Relaxed surfaces of MnGaNi2 (Fm-3m)

Miller indices refer to the conventional cell with roughly a = 5.8 Å. A slab's termination, or an adsorbate's site, needn't be the most stable one. Unless it was free, the lattice is the bulk crystal's, which may come from another functional.

A (110) slab (5 Ga, 5 Mn and 10 Ni atoms, net moment 24.2 μB), relaxed in r2SCAN:
20
Lattice="4.0791 0 0 0 5.7688 0 0 0 22.4383" pbc="T T F"
Mn 0 0 7.021
Ga 0 2.884 7.029
Ni 2.04 1.544 7.27
Ni 2.04 4.225 7.27
Ga 2.04 0 9.141
Ni 0 1.44 9.17
Ni 0 4.329 9.17
Mn 2.04 2.884 9.252
Mn 0 0 11.219
Ni 2.04 1.402 11.219
Ga 0 2.884 11.219
Ni 2.04 4.367 11.219
Mn 2.04 2.884 13.186
Ga 2.04 0 13.297
Ni 0 1.44 13.268
Ni 0 4.329 13.268
Ni 2.04 1.544 15.168
Ni 2.04 4.225 15.168
Mn 0 0 15.417
Ga 0 2.884 15.409

A (331) slab (16 Ga, 16 Mn and 32 Ni atoms, net moment 76.9 μB), relaxed in r2SCAN:
64
Lattice="4.0791 0 0 0 17.7806 0 0 0 24.8676" pbc="T T F"
Mn 0 17.755 7.217
Ni 0 7.294 7.714
Ga 0 14.929 7.726
Ni 2.04 16.262 7.714
Ga 2.04 6.009 7.764
Ni 0 4.744 8.248
Mn 2.04 3.25 8.279
Mn 0 12.169 8.344
Ni 2.04 13.681 8.266
Ni 0 1.896 8.877
Ni 2.04 10.743 8.891
Ga 2.04 0.54 9.003
Ga 0 9.384 8.97
Ni 2.04 8.008 9.374
Ni 0 16.85 9.512
Mn 0 6.566 9.862
Mn 2.04 15.444 9.903
Ni 2.04 5.125 10.128
Ni 0 14.028 10.13
Ga 0 3.77 10.439
Ga 2.04 12.612 10.424
Ni 2.04 2.372 10.747
Ni 0 11.204 10.751
Mn 0 0.953 11.131
Mn 2.04 9.809 11.107
Ni 0 8.46 11.44
Ni 2.04 17.35 11.44
Ga 2.04 7.022 11.739
Ga 0 15.886 11.802
Ni 0 5.624 12.137
Ni 2.04 14.456 12.141
Mn 2.04 4.237 12.443
Mn 0 13.076 12.424
Ni 0 2.856 12.727
Ni 2.04 11.689 12.731
Ga 2.04 1.426 13.065
Ga 0 10.29 13.129
Ni 2.04 8.853 13.428
Ni 0 17.743 13.427
Mn 2.04 16.36 13.736
Mn 0 7.504 13.761
Ni 2.04 6.109 14.117
Ni 0 14.941 14.121
Ga 0 4.701 14.444
Ga 2.04 13.543 14.428
Ni 2.04 3.284 14.738
Ni 0 12.188 14.74
Mn 0 1.868 14.964
Mn 2.04 10.747 15.006
Ni 2.04 0.463 15.355
Ni 0 9.305 15.493
Ga 2.04 7.929 15.898
Ga 0 16.773 15.865
Ni 0 6.57 15.977
Ni 2.04 15.417 15.991
Mn 2.04 5.144 16.523
Ni 0 3.631 16.602
Ni 2.04 12.569 16.619
Mn 0 14.062 16.589
Ga 2.04 2.384 17.141
Ga 0 11.304 17.104
Ni 0 1.05 17.154
Ni 2.04 10.018 17.153
Mn 2.04 17.339 17.651

A (531) slab (11 Ga, 11 Mn and 22 Ni atoms, net moment 53.8 μB), relaxed in r2SCAN with the first 16 atoms held:
44
Lattice="7.0653 0 0 -1.1775 6.9665 0 0 0 24.7624" pbc="T T F"
Mn 0 3.583 10.553
Ni 5.888 5.772 10.797
Ga 5.888 0.995 11.04
Ni 4.71 3.185 11.284
Mn 3.533 5.374 11.528
Ni 3.533 0.597 11.772
Ga 2.355 2.787 12.016
Ni 1.178 4.976 12.259
Mn 1.178 0.199 12.503
Ni 0 2.389 12.747
Ga 5.888 4.578 12.991
Ni 4.71 6.767 13.234
Mn 4.71 1.99 13.478
Ni 3.533 4.18 13.722
Ga 2.355 6.369 13.966
Ni 2.355 1.592 14.209
Ga 4.586 0.844 7.302
Ni 3.453 2.889 7.629
Mn 2.362 5.182 7.579
Ni 2.369 0.414 8.014
Ga 1.13 2.558 8.028
Mn 5.864 6.941 8.436
Ni 0.061 4.737 8.453
Ni 5.899 2.204 8.836
Ga 4.764 4.401 8.967
Ni 3.551 6.548 9.373
Mn 3.541 1.78 9.664
Ni 2.394 3.982 9.807
Ga 1.174 6.156 10.072
Ni 1.151 1.382 10.287
Mn 1.163 3.802 14.443
Ni 0.015 5.99 14.694
Ga -0.019 1.212 14.937
Ni 5.837 3.418 15.18
Mn 4.668 5.625 15.351
Ni 4.683 0.812 15.678
Ga 3.462 2.943 16.052
Ni 2.336 5.142 16.129
Ni 1.088 2.652 16.537
Mn 2.346 0.41 16.551
Ga 0.04 4.84 16.978
Ni 5.795 6.96 16.99
Mn 5.843 2.258 17.39
Ni 4.731 4.562 17.36

A (331) slab (8 Ga, 8 Mn and 16 Ni atoms, net moment 38.5 μB), relaxed in r2SCAN with the first 12 atoms held:
32
Lattice="4.0791 0 0 2.0396 8.8903 0 0 0 24.5367" pbc="T T F"
Ga 4.079 3.743 10.449
Ni 2.04 2.34 10.779
Mn 4.079 0.936 11.11
Ni 4.079 8.422 11.441
Ga 2.04 7.019 11.772
Ni 4.079 5.615 12.103
Mn 2.04 4.211 12.434
Ni 4.079 2.807 12.765
Ga 2.04 1.404 13.096
Ni 0 0 13.426
Mn 4.079 7.487 13.757
Ni 2.04 6.083 14.088
Mn 2.04 8.865 7.194
Ga 2.04 6.027 7.71
Ni 4.079 7.369 7.68
Ni 4.079 4.765 8.249
Mn 2.04 3.249 8.297
Ni 4.079 1.886 8.866
Ga 2.04 0.528 8.999
Ni 2.04 7.951 9.482
Mn 4.079 6.547 9.86
Ni 2.04 5.131 10.108
Ga 4.079 4.686 14.422
Ni 2.04 3.295 14.717
Mn 4.079 1.858 15.012
Ni 2.04 0.411 15.477
Ga 2.04 7.923 15.878
Ni 4.079 6.556 15.962
Mn 2.04 5.154 16.515
Ni 4.079 3.678 16.602
Ni 4.079 1.122 17.149
Ga 2.04 2.414 17.09

A (531) slab (11 Ga, 11 Mn and 22 Ni atoms, net moment 53.5 μB), relaxed in r2SCAN with the first 16 atoms held:
44
Lattice="7.0653 0 0 -1.1775 6.9665 0 0 0 24.7624" pbc="T T F"
Ga 2.355 2.787 10.553
Ni 1.178 4.976 10.797
Mn 1.178 0.199 11.04
Ni 0 2.389 11.284
Ga 5.888 4.578 11.528
Ni 4.71 6.767 11.772
Mn 4.71 1.99 12.016
Ni 3.533 4.18 12.259
Ga 2.355 6.369 12.503
Ni 2.355 1.592 12.747
Mn 1.178 3.782 12.991
Ni 0 5.971 13.234
Ga 0 1.194 13.478
Ni 5.888 3.384 13.722
Mn 4.71 5.573 13.966
Ni 4.71 0.796 14.209
Mn -1.157 6.896 7.182
Ni 5.841 2.07 7.584
Ga 4.738 4.278 7.615
Mn 3.476 1.736 7.977
Ni 3.606 6.436 7.99
Ni 2.46 4.02 8.468
Ga 1.225 6.158 8.522
Ni 1.175 1.368 8.854
Mn 0.058 3.615 8.931
Ni 5.934 5.743 9.364
Ga 5.896 0.95 9.62
Ni 4.742 3.149 9.823
Mn 3.561 5.354 10.114
Ni 3.53 0.599 10.299
Ga 3.55 3.004 14.495
Ni 2.351 5.181 14.7
Mn 2.319 0.42 14.894
Ni 1.148 2.64 15.166
Ga -0.022 4.849 15.398
Ni 5.846 6.966 15.692
Mn 5.841 2.142 16.046
Ni 4.753 4.429 16.123
Ni 3.464 1.729 16.545
Ga 3.531 6.57 16.496
Mn 2.446 4.014 16.976
Ni 1.154 6.28 16.956
Ga 1.186 1.453 17.341
Ni 0.096 3.626 17.378

A (211) slab (9 Ga, 9 Mn and 18 Ni atoms, net moment 42.9 μB), relaxed in r2SCAN:
36
Lattice="4.0791 0 0 0 9.9918 0 0 0 23.7004" pbc="T T F"
Mn 2.04 0.137 7.084
Ga 2.04 5.148 7.198
Ni 2.04 7.602 7.288
Ni 2.04 2.737 7.382
Ga 0 1.724 8.171
Mn 0 6.695 8.168
Ni 0 4.211 8.303
Ni 0 9.213 8.263
Ni 2.04 0.933 9.452
Ni 2.04 5.921 9.515
Ga 2.04 8.413 9.475
Mn 2.04 3.43 9.579
Mn 0 0.035 10.618
Ni 0 7.501 10.639
Ni 0 2.518 10.692
Ga 0 5.013 10.669
Ni 2.04 9.157 11.78
Ga 2.04 1.665 11.85
Ni 2.04 4.165 11.92
Mn 2.04 6.661 11.85
Ni 0 0.812 13.009
Ga 0 8.309 13.032
Mn 0 3.295 13.083
Ni 0 5.822 13.062
Mn 2.04 9.892 14.121
Ni 2.04 2.398 14.249
Ga 2.04 4.909 14.226
Ni 2.04 7.401 14.185
Ni 0 4.109 15.437
Ni 0 9.111 15.398
Ga 0 1.607 15.529
Mn 0 6.628 15.532
Ni 2.04 0.593 16.318
Ni 2.04 5.72 16.413
Ga 2.04 8.175 16.502
Mn 2.04 3.193 16.617

A (210) slab (16 Ga, 16 Mn and 32 Ni atoms, net moment 79.5 μB), relaxed in r2SCAN:
64
Lattice="5.7688 0 0 0 12.8994 0 0 0 24.5995" pbc="T T F"
Mn 0 12.828 7.156
Ga 2.884 12.767 7.27
Ni 1.489 10.953 7.938
Ni 4.28 10.953 7.938
Ni 1.357 4.614 8.026
Ni 4.412 4.614 8.026
Ga 0 2.629 8.34
Mn 2.884 2.646 8.265
Mn 0 8.948 8.251
Ga 2.884 8.961 8.313
Ni 1.464 7.074 9.05
Ni 4.305 7.074 9.05
Ni 1.429 0.707 9.06
Ni 4.34 0.707 9.06
Ga 0 11.633 9.74
Ga 2.884 5.206 9.773
Mn 2.884 11.639 9.8
Mn 0 5.209 9.855
Ni 1.429 9.66 10.306
Ni 4.34 9.66 10.306
Ni 1.465 3.227 10.362
Ni 4.303 3.227 10.362
Ga 0 7.708 10.916
Mn 2.884 7.736 10.948
Mn 0 1.319 10.999
Ga 2.884 1.284 10.984
Ni 1.423 12.273 11.684
Ni 4.346 12.273 11.684
Ni 1.47 5.821 11.754
Ni 4.299 5.821 11.754
Ga 0 3.877 12.331
Mn 2.884 3.872 12.332
Mn 0 10.317 12.268
Ga 2.884 10.312 12.269
Ni 1.415 8.368 12.845
Ni 4.354 8.368 12.845
Ni 1.461 1.916 12.916
Ni 4.308 1.916 12.916
Ga 0 0.006 13.615
Mn 2.884 12.87 13.601
Mn 0 6.453 13.651
Ga 2.884 6.481 13.683
Ni 1.419 10.963 14.237
Ni 4.35 10.963 14.237
Ni 1.455 4.53 14.294
Ni 4.314 4.53 14.294
Mn 2.884 8.981 14.744
Mn 0 2.551 14.8
Ga 0 8.983 14.826
Ga 2.884 2.557 14.86
Ni 1.455 0.583 15.539
Ni 4.313 0.583 15.539
Ni 1.42 7.115 15.55
Ni 4.348 7.115 15.55
Ga 0 5.229 16.286
Mn 2.884 5.241 16.349
Mn 0 11.544 16.335
Ga 2.884 11.56 16.26
Ni 1.528 9.575 16.574
Ni 4.241 9.575 16.574
Ni 1.396 3.236 16.662
Ni 4.373 3.236 16.662
Ga 0 1.423 17.33
Mn 2.884 1.361 17.444

A (310) slab (12 Ga, 12 Mn and 24 Ni atoms, net moment 59.8 μB), relaxed in r2SCAN:
48
Lattice="5.7688 0 0 0 9.1212 0 0 0 24.3134" pbc="T T F"
Mn 2.884 0.863 7.097
Ga 0 0.761 7.254
Ni 1.511 5.584 7.351
Ni 4.258 5.584 7.351
Mn 0 3.65 7.824
Ga 2.884 3.666 7.908
Ni 1.477 8.204 8.116
Ni 4.292 8.204 8.116
Ni 1.456 1.852 8.905
Ni 4.313 1.852 8.905
Ga 0 6.448 8.994
Mn 2.884 6.413 9.079
Ni 1.409 4.512 9.809
Ni 4.36 4.512 9.809
Mn 0 0.021 9.902
Ga 2.884 0.018 9.901
Mn 2.884 2.737 10.749
Ga 0 2.704 10.754
Ni 1.427 7.33 10.86
Ni 4.342 7.33 10.86
Ga 2.884 5.435 11.642
Ni 1.45 0.931 11.733
Ni 4.319 0.931 11.733
Mn 0 5.45 11.652
Ni 1.435 3.63 12.58
Ni 4.334 3.63 12.58
Ga 0 8.247 12.672
Mn 2.884 8.232 12.661
Ni 1.457 6.352 13.454
Ni 4.311 6.352 13.454
Mn 0 1.823 13.565
Ga 2.884 1.857 13.56
Ga 0 4.543 14.412
Mn 2.884 4.54 14.412
Ni 1.476 0.048 14.504
Ni 4.293 0.048 14.504
Mn 0 7.269 15.235
Ga 2.884 7.234 15.319
Ni 1.428 2.709 15.408
Ni 4.34 2.709 15.408
Ni 1.408 5.478 16.198
Ni 4.361 5.478 16.198
Ga 0 0.895 16.406
Mn 2.884 0.911 16.489
Ni 1.374 8.098 16.963
Ni 4.395 8.098 16.963
Ga 2.884 3.799 17.059
Mn 0 3.698 17.216

A (210) slab (8 Ga, 8 Mn and 16 Ni atoms, net moment 39.7 μB), relaxed in r2SCAN with the first 12 atoms held:
32
Lattice="5.7688 0 0 -2.8844 6.4497 0 0 0 23.9545" pbc="T T F"
Ni -1.442 3.225 10.365
Ni 1.442 3.225 10.365
Mn 0 1.29 11.01
Ga 2.884 1.29 11.01
Ni -1.442 5.805 11.655
Ni 1.442 5.805 11.655
Ga 0 3.87 12.3
Mn 2.884 3.87 12.3
Ni 1.442 1.935 12.945
Ni 4.327 1.935 12.945
Ga 0 0 13.59
Mn 2.884 0 13.59
Mn 2.884 6.426 7.137
Ga 0 6.342 7.249
Ni -1.421 4.556 7.919
Ni 1.421 4.556 7.919
Mn 2.884 2.566 8.252
Ga 0 2.619 8.36
Ni 1.425 0.689 9.075
Ni 4.343 0.689 9.075
Ga 2.884 5.168 9.743
Mn 0 5.184 9.777
Ni -1.449 4.522 14.251
Ni 1.449 4.522 14.251
Mn 0 2.541 14.829
Ga 2.884 2.542 14.898
Ni 1.457 0.639 15.483
Ni 4.312 0.639 15.483
Mn 2.884 5.205 16.284
Ga 0 5.255 16.282
Ni -1.361 3.263 16.6
Ni 1.361 3.263 16.6

A (311) slab (12 Ga, 12 Mn and 24 Ni atoms, net moment 58.7 μB), relaxed in r2SCAN:
48
Lattice="7.0653 0 0 2.3551 7.811 0 0 0 24.7161" pbc="T T F"
Ga 2.301 3.568 7.337
Ni 6.053 0.295 7.817
Ni 7.157 4.237 7.805
Mn 3.573 1.05 7.929
Mn 4.694 4.988 7.928
Ni 1.192 1.767 8.486
Ni 2.326 5.69 8.49
Ga 7.019 6.407 8.743
Ga 5.898 2.475 8.758
Ni 3.58 3.176 9.347
Ni 4.7 7.113 9.279
Mn 1.206 3.895 9.822
Mn 2.399 7.798 9.819
Ni 5.876 4.613 10.135
Ni 4.711 0.713 10.153
Ga 2.337 1.41 10.605
Ga 3.517 5.349 10.596
Ni 7.044 2.136 11.067
Ni 8.222 6.041 11.074
Mn 4.725 2.831 11.484
Mn 5.884 6.749 11.451
Ni 2.378 3.547 11.956
Ni 3.543 7.453 11.984
Ga 5.888 0.351 12.361
Ga 7.065 4.264 12.355
Ni 4.7 4.974 12.732
Ni 3.509 1.069 12.761
Mn 1.163 1.784 13.232
Mn 2.359 5.678 13.265
Ni 5.909 2.479 13.649
Ni 7.087 6.386 13.642
Ga 3.551 3.206 14.111
Ga 4.726 7.078 14.12
Ni 0.012 0.003 14.581
Ni 1.177 3.902 14.564
Mn 4.682 0.72 14.894
Mn 5.844 4.628 14.897
Ni 2.308 1.439 15.369
Ni 3.543 5.314 15.437
Ga 7.055 2.14 15.958
Ga 8.289 6.02 15.973
Ni 4.696 2.849 16.23
Ni 5.917 6.736 16.226
Mn 2.314 3.566 16.787
Mn 3.549 7.439 16.788
Ni 5.797 0.379 16.911
Ni 6.9 4.321 16.9
Ga 3.587 1.047 17.379

A (221) slab (11 Ga, 11 Mn and 22 Ni atoms, net moment 52.6 μB), relaxed in r2SCAN:
44
Lattice="4.0791 0 0 0 12.2374 0 0 0 24.8561" pbc="T T F"
Ni 2.04 3.904 7.419
Ga 0 2.639 7.615
Mn 2.04 8.881 7.67
Ni 2.04 1.425 8.224
Ni 0 7.431 8.305
Mn 0 12.191 8.405
Ga 2.04 6.106 8.46
Ni 0 4.797 9.006
Ni 2.04 10.921 9.133
Ga 0 9.583 9.407
Mn 2.04 3.408 9.625
Ni 2.04 8.154 10.03
Ni 0 2.005 10.05
Ga 2.04 0.689 10.51
Mn 0 6.783 10.561
Ni 2.04 5.46 10.991
Ni 0 11.561 10.96
Ga 0 4.075 11.449
Mn 2.04 10.197 11.465
Ni 0 8.867 11.906
Ni 2.04 2.719 11.982
Mn 0 1.36 12.428
Ga 2.04 7.478 12.428
Ni 2.04 0 12.874
Ni 0 6.09 12.95
Mn 2.04 4.759 13.391
Ga 0 10.882 13.407
Ni 0 3.396 13.896
Ni 2.04 9.497 13.866
Ga 2.04 2.03 14.346
Mn 0 8.174 14.295
Ni 0 0.714 14.806
Ni 2.04 6.802 14.826
Mn 2.04 11.549 15.231
Ga 0 5.374 15.449
Ni 2.04 4.036 15.723
Ni 0 10.16 15.85
Ga 2.04 8.851 16.396
Mn 0 2.766 16.451
Ni 2.04 1.294 16.632
Ni 0 7.526 16.551
Ga 0 0.08 17.241
Mn 2.04 6.076 17.186
Ni 2.04 11.053 17.437

A (100) slab (4 Ga, 4 Mn and 8 Ni atoms, net moment 19.6 μB), relaxed in r2SCAN with the first 8 atoms held:
16
Lattice="4.0791 0 0 0 4.0791 0 0 0 24.3754" pbc="T T F"
Ga 0 0 10.024
Mn 2.04 2.04 10.024
Ni 2.04 0 11.467
Ni 0 2.04 11.467
Mn 0 0 12.909
Ga 2.04 2.04 12.909
Ni 2.04 0 14.351
Ni 0 2.04 14.351
Mn 0 0 7.024
Ga 2.04 2.04 7.147
Ni 2.04 0 8.559
Ni 0 2.04 8.559
Ga 0 0 15.843
Mn 2.04 2.04 15.822
Ni 2.04 0 17.138
Ni 0 2.04 17.138

A (511) slab (10 Ga, 10 Mn and 20 Ni atoms, net moment 49.1 μB), relaxed in r2SCAN with the first 16 atoms held:
40
Lattice="4.0791 0 0 -2.0396 10.5979 0 0 0 25.1045" pbc="T T F"
Mn 2.04 1.178 10.471
Ni 2.04 7.458 10.748
Ga 0 3.14 11.026
Ni 0 9.42 11.303
Mn 2.04 5.103 11.581
Ni 0 0.785 11.858
Ga 0 7.065 12.136
Ni 2.04 2.748 12.413
Mn 2.04 9.028 12.691
Ni 0 4.71 12.969
Ga 2.04 0.393 13.246
Ni 2.04 6.673 13.524
Mn 0 2.355 13.801
Ni 0 8.635 14.079
Ga 2.04 4.318 14.356
Ni 0 0 14.634
Mn 0 0.09 7.145
Ni 0 6.526 7.573
Ga 2.04 1.952 7.695
Ni 2.04 8.298 8.038
Mn 0 3.961 8.063
Ni 0 10.212 8.508
Ga 2.04 5.886 8.671
Ni 0 1.63 9.093
Mn 0 7.904 9.384
Ni 2.04 3.551 9.604
Ga 2.04 9.831 9.91
Ni 0 5.472 10.136
Mn 0 6.284 14.898
Ni 2.04 1.986 15.22
Ga 2.04 8.207 15.517
Ni 0 3.903 15.753
Mn 0 10.164 15.97
Ni 2.04 5.853 16.315
Ga 0 1.608 16.702
Ni 0 7.838 16.785
Mn 2.04 3.481 17.261
Ni 2.04 9.854 17.288
Ga 0 5.552 17.529
Ni 2.04 0.967 17.779
